Relaxed point defects in Cd5Sn3Ge2N10 (Pna21)

Each is one defect in a periodic cell, named by the atoms that it adds and removes. Nearby atoms may have rearranged, and its site needn't be the most stable one. Unless it was free, the lattice is the bulk crystal's, which may come from another functional.

Cd in place of one N atom (Cd41Ge16N79Sn24, charge -1), loosely relaxed in r2SCAN:
160
Lattice="0 7.0537 -5.6118 0 7.0537 5.6118 29.4611 0 0" pbc="T T T"
N 6.114 7.856 -3.738
N 12.154 7.917 -3.739
N 18.192 7.645 -3.559
N 23.92 7.693 -3.543
N 0.369 7.863 -3.537
N 6.582 4.577 -3.353
N 9.269 6.021 -3.378
N 27.105 6.029 -3.358
N 15.574 6.098 -3.422
N 0.716 4.517 -3.345
N 12.433 4.545 -3.332
N 18.27 4.604 -3.348
N 24.076 4.589 -3.341
N 3.44 5.96 -3.344
N 21.402 6.018 -3.349
Sn 11.269 6.223 -2.951
Sn 14.497 4.427 -2.91
Ge 2.502 4.428 -2.784
Sn 20.245 4.4 -2.796
Sn 26.037 4.382 -2.782
Ge 8.365 4.478 -2.783
Ge 23.178 6.146 -2.791
Sn 29.058 6.148 -2.768
Sn 5.411 6.183 -2.794
Ge 17.353 6.161 -2.81
Cd 8.149 7.947 -2.813
Cd 14.276 7.883 -2.821
Cd 20.297 7.894 -2.795
Cd 26.054 7.935 -2.79
Cd 2.493 7.97 -2.807
Cd 17.455 9.646 -2.8
Cd 23.066 9.667 -2.802
Cd 5.408 9.757 -2.793
Cd 28.939 9.757 -2.788
Cd 10.815 9.234 -2.53
N 2.569 4.33 -0.913
N 14.487 4.3 -0.853
N 8.467 4.362 -0.922
N 17.397 6.265 -0.936
N 23.285 6.273 -0.927
N 11.33 6.475 -0.866
N 2.572 11.38 -0.912
N 8.463 11.392 -0.934
Cd 12.274 4.434 -0.812
N 14.424 11.349 -0.761
N 20.347 4.167 -0.742
N 26.143 4.178 -0.729
N 29.056 6.276 -0.73
N 5.517 6.444 -0.747
N 20.349 11.22 -0.741
N 26.142 11.231 -0.729
N 13.988 0.989 -0.564
N 2.324 1.053 -0.559
N 11.2 2.439 -0.574
N 17.149 2.464 -0.603
N 13.974 7.982 -0.561
N 2.326 8.106 -0.558
N 17.146 9.521 -0.565
N 8.041 1.066 -0.525
N 20.208 1.063 -0.542
N 25.981 1.118 -0.531
N 5.361 2.503 -0.534
N 22.879 2.514 -0.543
N 28.702 2.565 -0.537
N 8.052 8.102 -0.541
N 20.203 8.114 -0.543
N 25.981 8.172 -0.533
N 5.368 9.552 -0.539
N 22.877 9.565 -0.543
N 28.702 9.618 -0.538
N 11.21 9.478 -0.4
Cd 12.281 11.49 -0.07
Cd 15.303 13.286 -0.069
Sn 18.233 0.841 0.008
Sn 0.372 0.938 0.036
Ge 6.254 0.943 0.012
Ge 12.198 0.926 -0.019
Sn 24.005 0.885 0.018
Sn 15.194 2.583 0.017
Ge 21.092 2.624 0.01
Sn 3.393 2.702 0.018
Sn 9.212 2.686 -0.012
Ge 26.916 2.655 0.024
Cd 0.489 4.38 0.019
Cd 18.181 4.374 -0.009
Cd 24 4.378 0.017
Cd 6.394 4.478 -0.001
Cd 21.202 6.135 -0.002
Cd 3.381 6.203 0.015
Cd 9.244 6.246 0.024
Cd 15.297 6.187 0
Cd 26.936 6.169 0.005
Ge 12.192 7.882 0.025
Sn 18.23 7.884 0.006
Sn 24.006 7.938 0.017
Sn 0.373 7.992 0.036
Ge 6.258 7.99 0.009
Sn 15.167 9.595 -0.018
Ge 21.09 9.675 0.011
Ge 26.917 9.708 0.023
Sn 3.4 9.753 0.018
Cd 0.491 11.433 0.016
Cd 18.188 11.435 0.003
Cd 23.998 11.43 0.016
Cd 6.384 11.535 -0.006
Cd 21.201 13.192 0.002
Cd 26.936 13.221 0.005
Cd 3.382 13.257 0.009
Cd 9.183 13.308 -0.022
Sn 9.168 9.741 0.054
Cd 12.171 3.992 1.716
N 21.008 2.746 1.875
N 26.855 2.756 1.895
N 12.089 7.712 1.892
N 6.102 7.882 1.867
N 21.002 9.802 1.874
N 26.857 9.811 1.894
N 9.014 2.924 2.04
N 15.156 9.686 2.022
N 15.398 2.608 2.057
N 3.27 2.908 2.068
N 18.168 7.692 2.056
N 23.929 7.701 2.069
N 0.37 7.865 2.074
N 3.281 9.966 2.069
N 9.112 9.983 2.093
N 18.322 4.635 2.249
N 15.618 6.075 2.249
N 0.717 4.516 2.268
N 6.519 4.559 2.264
N 24.076 4.593 2.273
N 3.436 5.965 2.273
N 21.413 6.04 2.26
N 27.108 6.029 2.253
N 9.091 6.111 2.289
Cd 11.27 9.625 2.681
Ge 2.504 4.429 2.828
Sn 14.566 4.363 2.773
Sn 20.282 4.412 2.817
Sn 26.039 4.384 2.83
Ge 8.301 4.493 2.815
Sn 29.06 6.149 2.844
Sn 5.413 6.205 2.813
Ge 17.391 6.175 2.81
Ge 23.186 6.156 2.82
Cd 14.209 7.804 2.794
Cd 20.28 7.906 2.817
Cd 26.059 7.937 2.824
Cd 2.495 7.975 2.803
Cd 8.156 8.061 2.826
Cd 17.29 9.647 2.771
Cd 23.059 9.67 2.808
Cd 5.419 9.783 2.82
Cd 28.939 9.757 2.825
Sn 11.094 6.143 2.872
N 17.425 6.264 4.682
N 23.286 6.274 4.685
N 29.056 6.274 4.882
N 11.362 6.442 4.939
N 5.519 6.45 4.864

Cd in place of one N atom (Cd41Ge16N79Sn24, charge +2, atomic moments summing to 0.7 μB), loosely relaxed in r2SCAN:
160
Lattice="0 7.0537 -5.6118 0 7.0537 5.6118 29.4611 0 0" pbc="T T T"
N 6.19 7.834 -3.801
N 12.1 7.848 -3.743
N 0.392 7.841 -3.6
N 23.89 7.655 -3.514
N 0.754 4.487 -3.411
N 6.609 4.541 -3.414
N 24.118 4.487 -3.358
N 12.35 4.594 -3.397
N 3.487 5.935 -3.408
N 9.29 6.001 -3.392
N 27.125 5.992 -3.398
N 18.262 4.7 -3.273
N 21.427 5.978 -3.33
N 15.518 6.114 -3.318
Cd 18.895 8.147 -3.276
Ge 2.552 4.399 -2.852
Sn 5.465 6.166 -2.862
Cd 2.535 7.94 -2.878
Cd 8.249 7.98 -2.865
Cd 5.463 9.733 -2.865
Cd 23.219 9.754 -2.872
Sn 26.11 4.323 -2.813
Ge 8.386 4.44 -2.847
Sn 14.283 4.497 -2.775
Ge 23.258 6.024 -2.814
Sn 29.106 6.119 -2.832
Sn 11.242 6.227 -2.82
Cd 14.155 7.917 -2.817
Cd 26.105 7.891 -2.802
Cd 11.244 9.716 -2.826
Cd 28.984 9.733 -2.847
Sn 20.232 4.412 -2.7
Ge 17.233 6.121 -2.611
Cd 16.993 10.035 -2.616
Cd 21.303 7.874 -2.187
N 2.604 4.296 -0.98
N 8.505 4.318 -0.983
N 2.603 11.35 -0.979
N 8.504 11.375 -0.983
N 23.205 6.265 -0.936
N 26.138 4.14 -0.757
N 17.27 6.237 -0.761
N 29.077 6.246 -0.793
N 5.562 6.411 -0.81
N 11.368 6.433 -0.768
N 26.125 11.185 -0.751
N 17.004 2.577 -0.679
N 20.283 4.122 -0.653
N 14.273 4.366 -0.74
N 14.317 11.408 -0.748
N 2.352 1.022 -0.626
N 8.088 1.018 -0.603
N 20.155 1.036 -0.627
N 25.969 1.081 -0.55
N 11.206 2.427 -0.572
N 5.402 2.461 -0.605
N 28.706 2.533 -0.585
N 2.357 8.076 -0.628
N 8.087 8.077 -0.602
N 13.931 8.054 -0.57
N 5.403 9.516 -0.606
N 11.204 9.492 -0.564
N 22.774 9.478 -0.591
N 28.707 9.582 -0.598
N 20.263 11.212 -0.65
N 13.956 0.993 -0.536
N 25.961 8.133 -0.549
N 17.045 9.575 -0.46
N 22.838 2.487 -0.417
N 20.147 8.095 -0.321
Sn 18.109 0.923 -0.235
Ge 6.298 0.902 -0.054
Sn 3.434 2.669 -0.05
Cd 6.416 4.439 -0.068
Cd 3.423 6.172 -0.057
Ge 6.297 7.958 -0.054
Sn 3.436 9.724 -0.051
Cd 0.532 11.4 -0.051
Cd 6.416 11.495 -0.068
Cd 3.422 13.226 -0.057
Sn 24.021 0.84 0.035
Sn 0.405 0.909 -0.027
Ge 12.143 0.9 -0.004
Sn 9.212 2.648 -0.039
Sn 15.056 2.647 -0.004
Ge 21.031 2.551 0.046
Ge 26.934 2.617 -0.005
Cd 0.534 4.35 -0.05
Cd 12.117 4.436 -0.035
Cd 24.041 4.371 -0.008
Cd 26.989 6.131 -0.039
Cd 9.201 6.216 -0.037
Cd 15.119 6.252 0.044
Sn 24.012 7.905 0.038
Sn 0.41 7.964 -0.03
Ge 12.128 7.955 -0.009
Sn 9.21 9.707 -0.036
Sn 15.024 9.678 0.045
Ge 26.94 9.665 -0.01
Cd 24.01 11.359 -0.014
Cd 12.145 11.495 -0.032
Cd 21.16 13.208 0.028
Cd 26.981 13.181 -0.035
Cd 9.212 13.268 -0.037
Cd 15.198 13.298 0.023
Cd 18.128 4.352 0.068
Cd 21.196 6.006 0.145
Sn 18.128 7.907 0.052
Ge 21.041 9.709 0.134
Cd 18.12 11.519 0.083
N 6.188 7.835 1.811
N 26.844 2.717 1.867
N 12.097 7.847 1.865
N 26.882 9.746 1.861
N 20.767 2.576 1.953
N 15.06 2.776 2.045
N 3.319 2.876 2.001
N 9.134 2.894 2.012
N 0.406 7.84 2.009
N 20.995 9.819 1.982
N 3.321 9.932 2.001
N 9.143 9.95 2.016
N 18.052 7.722 2.106
N 23.871 7.679 2.091
N 15.063 9.827 2.075
N 0.753 4.487 2.202
N 6.605 4.54 2.197
N 12.304 4.578 2.217
N 3.487 5.932 2.203
N 9.279 6.004 2.22
N 27.135 6.011 2.21
N 24.108 4.621 2.255
N 18.24 4.674 2.293
N 15.434 6.098 2.269
N 21.372 5.933 2.352
Cd 2.543 7.94 2.735
Cd 20.24 7.851 2.736
Cd 8.247 7.985 2.746
Cd 5.465 9.735 2.748
Cd 17.185 9.737 2.699
Ge 2.551 4.398 2.76
Ge 8.382 4.438 2.764
Sn 26.099 4.369 2.809
Sn 14.231 4.5 2.824
Sn 29.112 6.125 2.782
Sn 5.464 6.166 2.75
Sn 11.229 6.233 2.793
Ge 17.22 6.2 2.8
Cd 14.145 7.922 2.823
Cd 26.082 7.893 2.804
Cd 11.264 9.732 2.777
Cd 29.002 9.726 2.775
Sn 20.19 4.347 2.91
Ge 23.168 6.129 2.865
Cd 23.066 9.627 2.906
N 23.245 6.234 4.728
N 17.284 6.264 4.665
N 29.073 6.244 4.822
N 5.56 6.411 4.802
N 11.383 6.431 4.844

Cd in place of one Ge atom (Cd41Ge15N80Sn24, charge -2), relaxed in r2SCAN:
160
Lattice="0 7.0537 -5.6118 0 7.0537 5.6118 29.4611 0 0" pbc="T T T"
N 6.167 7.854 -3.752
N 18.102 7.683 -3.565
N 23.912 7.693 -3.542
N 0.375 7.852 -3.534
N 12.128 7.854 -3.464
N 6.564 4.566 -3.396
N 12.389 4.552 -3.398
N 18.263 4.629 -3.358
N 9.302 5.979 -3.355
N 21.378 6.037 -3.35
N 27.108 6.019 -3.355
N 15.524 6.058 -3.356
N 0.732 4.504 -3.344
N 24.059 4.59 -3.34
N 3.462 5.95 -3.341
Cd 8.311 7.965 -2.862
Ge 2.532 4.414 -2.788
Ge 8.364 4.445 -2.826
Sn 14.339 4.441 -2.807
Sn 20.221 4.409 -2.801
Sn 26.024 4.378 -2.783
Ge 23.152 6.15 -2.793
Sn 29.069 6.133 -2.768
Sn 5.461 6.19 -2.808
Sn 11.296 6.187 -2.762
Ge 17.298 6.165 -2.809
Cd 14.223 7.885 -2.83
Cd 20.208 7.906 -2.809
Cd 26.046 7.926 -2.791
Cd 2.521 7.952 -2.809
Cd 5.477 9.742 -2.801
Cd 11.278 9.731 -2.808
Cd 17.258 9.68 -2.838
Cd 23.028 9.664 -2.805
Cd 28.946 9.749 -2.79
N 8.344 4.35 -0.967
N 8.429 11.351 -0.965
N 2.573 4.306 -0.914
N 17.389 6.282 -0.938
N 23.273 6.273 -0.928
N 2.578 11.36 -0.914
N 20.371 4.183 -0.751
N 14.402 4.317 -0.768
N 5.5 6.448 -0.759
N 14.381 11.364 -0.787
N 14.336 0.928 -0.678
N 11.083 2.651 -0.693
N 26.133 4.169 -0.729
N 29.055 6.263 -0.727
N 11.365 6.374 -0.696
N 20.342 11.222 -0.742
N 26.131 11.222 -0.729
N 2.325 1.032 -0.559
N 8.063 1.038 -0.56
N 5.362 2.468 -0.555
N 17.218 2.549 -0.572
N 2.325 8.094 -0.559
N 8.061 8.079 -0.587
N 17.101 9.541 -0.585
N 20.191 1.067 -0.54
N 25.972 1.109 -0.53
N 22.87 2.509 -0.539
N 28.699 2.551 -0.535
N 13.977 8.014 -0.536
N 20.168 8.122 -0.544
N 25.973 8.164 -0.53
N 11.199 9.448 -0.519
N 5.373 9.527 -0.548
N 22.861 9.559 -0.541
N 28.699 9.608 -0.536
Cd 12.239 4.394 -0.054
Cd 9.222 6.2 -0.052
Sn 0.379 0.924 0.037
Ge 6.297 0.92 -0.006
Cd 12.228 0.884 -0.035
Sn 18.194 0.858 -0.008
Sn 23.991 0.879 0.016
Sn 15.214 2.595 -0.026
Ge 21.073 2.627 0.007
Ge 26.913 2.646 0.023
Sn 3.416 2.677 0.013
Sn 9.203 2.717 -0.048
Cd 0.507 4.366 0.015
Cd 18.197 4.435 0.002
Cd 23.981 4.376 0.014
Cd 6.365 4.468 -0.006
Cd 3.401 6.187 0.009
Cd 15.25 6.216 -0.026
Cd 21.174 6.156 -0.002
Cd 26.935 6.16 0.004
Ge 12.158 7.909 -0.002
Sn 18.175 7.911 0.001
Sn 23.992 7.936 0.016
Sn 0.38 7.981 0.037
Ge 6.299 7.972 -0.008
Sn 15.115 9.646 -0.009
Sn 3.424 9.733 0.015
Sn 9.223 9.708 -0.027
Ge 21.066 9.674 0.008
Ge 26.913 9.701 0.023
Cd 0.511 11.42 0.014
Cd 12.229 11.443 -0.043
Cd 18.155 11.43 -0.002
Cd 23.978 11.427 0.014
Cd 6.417 11.516 -0.032
Cd 3.414 13.237 0.009
Cd 15.313 13.229 -0.006
Cd 21.166 13.199 -0.006
Cd 26.934 13.213 0.004
Cd 9.255 13.267 -0.021
N 20.983 2.752 1.874
N 26.851 2.752 1.896
N 12.111 7.798 1.873
N 6.174 7.854 1.859
N 20.98 9.8 1.874
N 26.851 9.805 1.896
N 15.177 2.724 2.027
N 9.096 2.898 2.025
N 15.157 9.796 2.022
N 9.068 9.946 2.018
N 3.294 2.889 2.066
N 18.097 7.69 2.051
N 23.912 7.694 2.069
N 0.376 7.853 2.078
N 3.298 9.944 2.069
N 12.411 4.522 2.172
N 6.561 4.555 2.246
N 9.26 5.98 2.191
N 15.536 6.047 2.215
N 0.733 4.505 2.269
N 18.271 4.631 2.254
N 24.06 4.591 2.272
N 3.464 5.95 2.271
N 21.378 6.04 2.265
N 27.108 6.02 2.256
Cd 11.27 9.698 2.736
Ge 2.533 4.414 2.824
Ge 8.373 4.44 2.784
Sn 14.354 4.434 2.781
Sn 20.223 4.411 2.818
Sn 26.024 4.379 2.828
Sn 11.265 6.131 2.756
Sn 29.069 6.134 2.844
Sn 5.462 6.192 2.804
Ge 17.3 6.163 2.801
Ge 23.154 6.151 2.82
Cd 14.212 7.879 2.754
Cd 20.203 7.905 2.812
Cd 26.046 7.926 2.821
Cd 2.522 7.954 2.802
Cd 8.309 7.956 2.787
Cd 17.237 9.678 2.791
Cd 23.026 9.664 2.809
Cd 28.946 9.749 2.823
Cd 5.487 9.751 2.803
N 17.46 6.257 4.664
N 23.27 6.269 4.685
N 11.262 6.151 4.756
N 29.053 6.26 4.884
N 5.516 6.438 4.854

Cd in place of one Ge atom (Cd41Ge15N80Sn24, charge -1, atomic moments summing to 0.8 μB), relaxed in r2SCAN:
160
Lattice="0 7.0537 -5.6118 0 7.0537 5.6118 29.4611 0 0" pbc="T T T"
N 6.174 7.848 -3.752
N 18.092 7.687 -3.566
N 23.908 7.695 -3.544
N 0.377 7.853 -3.537
N 12.14 7.852 -3.463
N 6.573 4.559 -3.39
N 12.381 4.564 -3.387
N 18.26 4.632 -3.359
N 9.3 5.98 -3.351
N 21.375 6.038 -3.352
N 27.107 6.02 -3.357
N 15.517 6.06 -3.357
N 0.735 4.505 -3.347
N 24.056 4.59 -3.341
N 3.466 5.95 -3.346
Cd 8.288 7.965 -2.855
Ge 2.529 4.414 -2.791
Ge 8.364 4.44 -2.828
Sn 14.346 4.443 -2.804
Sn 20.227 4.409 -2.803
Sn 26.023 4.379 -2.784
Sn 29.066 6.134 -2.771
Sn 5.453 6.184 -2.811
Sn 11.28 6.194 -2.755
Ge 17.302 6.166 -2.81
Ge 23.154 6.152 -2.794
Cd 14.244 7.885 -2.816
Cd 20.216 7.904 -2.81
Cd 26.046 7.927 -2.792
Cd 2.512 7.955 -2.812
Cd 5.461 9.738 -2.805
Cd 11.275 9.727 -2.794
Cd 17.273 9.685 -2.839
Cd 23.032 9.665 -2.807
Cd 28.942 9.749 -2.791
N 8.379 4.343 -0.963
N 8.445 11.35 -0.962
N 2.582 4.31 -0.917
N 17.377 6.283 -0.939
N 23.271 6.274 -0.929
N 2.585 11.362 -0.918
N 20.366 4.181 -0.753
N 14.382 4.305 -0.762
N 5.515 6.437 -0.761
N 14.356 11.368 -0.778
N 14.325 0.936 -0.675
N 11.069 2.62 -0.698
N 26.135 4.17 -0.73
N 29.058 6.262 -0.73
N 11.364 6.369 -0.686
N 20.336 11.221 -0.744
N 26.131 11.224 -0.73
N 2.328 1.034 -0.561
N 8.058 1.024 -0.562
N 5.368 2.466 -0.555
N 17.219 2.548 -0.574
N 2.328 8.094 -0.561
N 8.065 8.078 -0.585
N 17.098 9.545 -0.586
N 20.192 1.065 -0.544
N 25.974 1.11 -0.531
N 22.869 2.51 -0.541
N 28.702 2.554 -0.537
N 13.982 8.013 -0.53
N 20.163 8.121 -0.547
N 25.974 8.165 -0.531
N 5.376 9.523 -0.549
N 11.206 9.454 -0.514
N 22.858 9.559 -0.543
N 28.701 9.609 -0.537
Sn 0.376 0.925 0.034
Ge 6.282 0.913 -0.007
Cd 12.259 0.89 -0.013
Sn 18.206 0.857 -0.009
Sn 23.994 0.88 0.015
Sn 15.234 2.595 -0.02
Ge 21.078 2.627 0.005
Ge 26.913 2.648 0.023
Sn 3.41 2.679 0.01
Sn 9.162 2.695 -0.029
Cd 0.503 4.367 0.013
Cd 12.249 4.39 -0.044
Cd 18.214 4.438 0
Cd 23.986 4.377 0.012
Cd 6.36 4.462 -0.012
Cd 3.393 6.19 0.004
Cd 9.204 6.209 -0.042
Cd 15.265 6.208 -0.026
Cd 21.185 6.154 -0.003
Cd 26.935 6.16 0.003
Ge 12.175 7.911 0.003
Sn 18.18 7.912 -0.001
Sn 23.995 7.937 0.015
Sn 0.376 7.981 0.034
Ge 6.292 7.969 -0.009
Sn 3.417 9.734 0.012
Sn 9.217 9.702 -0.021
Sn 15.124 9.651 -0.007
Ge 21.067 9.673 0.007
Ge 26.913 9.702 0.023
Cd 0.506 11.42 0.012
Cd 18.17 11.434 -0.004
Cd 23.982 11.427 0.013
Cd 6.405 11.507 -0.032
Cd 12.225 11.462 -0.033
Cd 3.401 13.239 0.005
Cd 15.33 13.228 -0.008
Cd 21.179 13.196 -0.007
Cd 26.934 13.213 0.003
Cd 9.219 13.26 -0.013
N 20.975 2.749 1.872
N 26.851 2.753 1.896
N 6.183 7.848 1.859
N 12.117 7.805 1.878
N 20.971 9.797 1.872
N 26.851 9.806 1.895
N 15.171 2.724 2.033
N 9.111 2.894 2.035
N 18.086 7.693 2.05
N 15.151 9.798 2.025
N 9.089 9.942 2.027
N 3.301 2.891 2.064
N 23.908 7.696 2.068
N 0.378 7.854 2.075
N 3.305 9.946 2.066
N 6.569 4.55 2.244
N 12.399 4.521 2.187
N 9.262 5.979 2.198
N 15.53 6.043 2.217
N 0.735 4.506 2.266
N 18.268 4.632 2.254
N 24.057 4.591 2.271
N 3.467 5.95 2.265
N 21.376 6.04 2.263
N 27.107 6.021 2.254
Sn 11.258 6.142 2.738
Cd 11.278 9.699 2.714
Ge 2.53 4.415 2.821
Ge 8.368 4.437 2.786
Sn 14.358 4.434 2.788
Sn 20.23 4.411 2.815
Sn 26.023 4.379 2.828
Sn 29.066 6.134 2.841
Sn 5.453 6.187 2.801
Ge 17.305 6.163 2.8
Ge 23.156 6.153 2.818
Cd 14.241 7.875 2.751
Cd 20.211 7.903 2.808
Cd 26.046 7.927 2.82
Cd 2.512 7.956 2.799
Cd 8.289 7.956 2.782
Cd 5.47 9.745 2.8
Cd 17.252 9.684 2.786
Cd 23.03 9.665 2.807
Cd 28.941 9.75 2.821
N 17.444 6.262 4.665
N 23.269 6.27 4.684
N 11.246 6.204 4.757
N 29.057 6.26 4.881
N 5.523 6.426 4.852

Cd in place of one Sn atom (Cd41Ge16N80Sn23, charge -2), relaxed in r2SCAN:
160
Lattice="0 7.0537 -5.6118 0 7.0537 5.6118 29.4611 0 0" pbc="T T T"
N 6.228 7.836 -3.732
N 12.111 7.834 -3.718
N 18.035 7.703 -3.554
N 0.413 7.843 -3.561
N 0.776 4.502 -3.358
N 12.376 4.557 -3.361
N 18.204 4.647 -3.366
N 24.049 4.572 -3.374
N 21.36 6.021 -3.366
N 27.128 6.005 -3.392
N 15.464 6.079 -3.353
N 23.894 7.701 -3.415
N 6.629 4.544 -3.347
N 3.512 5.949 -3.348
N 9.321 5.989 -3.338
Cd 26.016 7.93 -2.877
Cd 23.015 9.648 -2.878
Ge 2.552 4.414 -2.797
Ge 8.412 4.433 -2.793
Sn 14.348 4.447 -2.777
Sn 20.212 4.409 -2.822
Sn 26.014 4.371 -2.82
Ge 23.167 6.15 -2.79
Sn 29.064 6.127 -2.8
Sn 5.476 6.173 -2.796
Sn 11.298 6.201 -2.789
Ge 17.275 6.178 -2.801
Cd 14.226 7.887 -2.794
Cd 20.244 7.893 -2.846
Cd 2.504 7.956 -2.82
Cd 8.293 7.969 -2.808
Cd 5.469 9.735 -2.799
Cd 11.315 9.713 -2.795
Cd 17.275 9.693 -2.816
Cd 28.938 9.745 -2.822
N 2.659 4.32 -0.925
N 8.516 4.311 -0.926
N 23.237 6.212 -0.913
N 17.297 6.299 -0.928
N 2.636 11.363 -0.918
N 8.516 11.365 -0.926
N 20.178 4.187 -0.773
N 26.189 4.174 -0.77
N 29.095 6.263 -0.758
N 20.279 11.226 -0.765
N 26.163 11.221 -0.779
N 22.736 2.602 -0.652
N 14.321 4.319 -0.735
N 5.585 6.415 -0.742
N 11.392 6.418 -0.735
N 14.325 11.372 -0.735
N 2.372 1.032 -0.564
N 20.113 1.073 -0.566
N 26.157 1.105 -0.617
N 17.053 2.488 -0.571
N 28.808 2.604 -0.554
N 2.36 8.089 -0.565
N 20.129 8.115 -0.583
N 25.977 8.161 -0.573
N 22.82 9.547 -0.57
N 17.074 9.551 -0.562
N 28.724 9.605 -0.564
N 8.111 1.016 -0.541
N 13.96 0.974 -0.541
N 11.225 2.417 -0.531
N 5.421 2.462 -0.533
N 13.964 8.036 -0.54
N 8.113 8.072 -0.541
N 5.419 9.515 -0.535
N 11.227 9.473 -0.532
Cd 21.171 6.113 -0.058
Sn 23.975 7.912 -0.054
Sn 0.385 0.928 0.007
Ge 6.32 0.906 0.011
Ge 12.179 0.882 0.019
Sn 18.174 0.857 0.002
Cd 24.009 0.896 -0.012
Sn 9.25 2.646 0.013
Sn 15.116 2.599 0.028
Ge 26.969 2.632 -0.036
Sn 3.433 2.677 0.01
Ge 21.029 2.662 -0.048
Cd 23.996 4.288 -0.05
Cd 0.537 4.395 0.01
Cd 6.429 4.44 -0.004
Cd 12.213 4.424 -0.003
Cd 18.116 4.412 0.006
Cd 3.414 6.198 0.008
Cd 9.253 6.208 0.011
Cd 15.248 6.22 0.005
Cd 26.925 6.166 -0.039
Ge 12.182 7.94 0.019
Sn 18.184 7.909 0
Sn 0.379 7.981 0.016
Ge 6.322 7.961 0.011
Sn 3.433 9.729 0.01
Sn 9.252 9.701 0.013
Sn 15.131 9.657 0.028
Ge 21.044 9.678 -0.026
Ge 26.907 9.695 -0.015
Cd 0.5 11.411 0.001
Cd 23.983 11.432 -0.037
Cd 6.429 11.493 -0.004
Cd 12.217 11.477 -0.004
Cd 18.18 11.467 -0.014
Cd 3.406 13.244 0.004
Cd 21.261 13.237 -0.03
Cd 26.908 13.232 -0.038
Cd 9.251 13.261 0.012
Cd 15.256 13.27 0.005
N 20.888 2.75 1.832
N 20.888 9.788 1.835
N 26.906 2.758 1.851
N 6.228 7.837 1.878
N 12.111 7.834 1.893
N 26.869 9.804 1.855
N 23.878 7.661 1.997
N 15.111 2.728 2.07
N 3.348 2.897 2.064
N 9.162 2.889 2.067
N 18.04 7.702 2.056
N 0.403 7.847 2.056
N 15.113 9.782 2.07
N 3.351 9.945 2.064
N 9.163 9.942 2.067
N 24.061 4.552 2.187
N 21.334 6.025 2.184
N 27.113 6.016 2.21
N 0.774 4.516 2.264
N 6.629 4.546 2.264
N 12.376 4.558 2.25
N 18.202 4.643 2.268
N 3.511 5.951 2.269
N 9.322 5.989 2.273
N 15.465 6.08 2.26
Ge 2.549 4.418 2.821
Ge 8.412 4.434 2.818
Sn 14.348 4.448 2.836
Sn 20.216 4.416 2.795
Sn 26.015 4.365 2.774
Ge 23.14 6.103 2.772
Sn 29.048 6.134 2.824
Sn 5.477 6.174 2.817
Sn 11.298 6.201 2.822
Ge 17.275 6.18 2.814
Cd 14.226 7.889 2.816
Cd 20.244 7.884 2.798
Cd 25.983 7.93 2.808
Cd 2.498 7.956 2.796
Cd 8.294 7.969 2.804
Cd 23.013 9.623 2.775
Cd 5.47 9.734 2.816
Cd 11.316 9.712 2.818
Cd 17.28 9.698 2.79
Cd 28.916 9.743 2.802
N 23.211 6.157 4.588
N 17.307 6.289 4.687
N 29.114 6.249 4.861
N 5.583 6.413 4.871
N 11.389 6.414 4.877
